Relaxed point defects in Ca2IrB (R3m)

Each is one defect in a periodic cell, named by the atoms that it adds and removes. Nearby atoms may have rearranged, and its site needn't be the most stable one. Unless it was free, the lattice is the bulk crystal's, which may come from another functional.

One Ir vacancy (B12Ca24Ir11, net moment 0.3 μB), relaxed in r2SCAN+rVV10:
47
Lattice="-7.3088 2.1099 -7.7288 -1.8272 -7.3845 -7.7288 9.136 -20.0437 15.4575" pbc="T T T"
Ca -3.648 -10.518 -7.766
Ca -5.451 -7.395 -7.766
B -3.65 -12.371 -5.618
Ir -1.825 -11.469 -5.624
B -1.756 -9.365 -5.619
Ir -3.562 -8.386 -5.609
B -3.507 -6.333 -5.619
Ir -1.756 -5.26 -5.633
B -5.643 -3.258 -5.62
Ir -3.839 -2.216 -5.629
Ir -5.433 1.11 -5.633
Ca -1.908 -13.761 -3.73
Ca -1.805 -20.031 -3.459
Ca -3.644 -10.519 -3.456
Ca -0.044 -10.546 -3.455
Ca -3.673 -4.259 -3.455
Ca -1.774 -7.354 -3.446
Ca 0.019 -12.648 -0.09
Ca -0.091 -19.041 0.025
Ca 1.855 -15.874 0.211
Ca -1.857 -9.446 0.211
Ca -0.059 -6.364 0.199
B 1.935 -24.201 2.084
Ir 1.715 -20.18 2.091
B 1.437 -18.159 2.115
Ir -0.174 -16.907 2.091
B 0.064 -14.768 2.09
Ir 1.834 -13.596 2.1
B 1.936 -11.541 2.118
Ir 0.106 -10.602 2.1
B 0.252 -8.58 2.111
Ir 1.945 -7.451 2.105
Ca 3.618 -18.952 3.999
Ca 1.841 -15.874 3.999
Ca 3.671 -25.286 4.255
Ca 1.864 -22.156 4.255
Ca 1.858 -9.5 4.273
Ca 5.497 -17.902 7.63
Ca 3.69 -14.772 7.63
Ca 5.476 -24.3 7.666
Ca 3.62 -21.085 7.666
Ca 1.876 -17.906 7.658
B 7.151 -23.234 9.83
B 5.381 -20.168 9.83
Ir 5.573 -15.771 9.809
B 5.515 -13.659 9.818
Ca 7.208 -21.157 11.924
